Relaxed surfaces of ZrTe2 (P-3m1)

Miller indices refer to the conventional cell with roughly a = 4.0 Å, c = 6.9 Å. A slab's termination, or an adsorbate's site, needn't be the most stable one. Unless it was free, the lattice is the bulk crystal's, which may come from another functional.

A (0001) slab (4 Te and 2 Zr atoms), relaxed in r2SCAN:
6
Lattice="4.0253 0 0 -2.0127 3.486 0 0 0 25.4773" pbc="T T F"
Te 2.013 1.162 7.501
Zr 0 0 9.263
Te 0 2.324 11.021
Te 2.013 1.162 14.456
Zr 0 0 16.214
Te 0 2.324 17.977
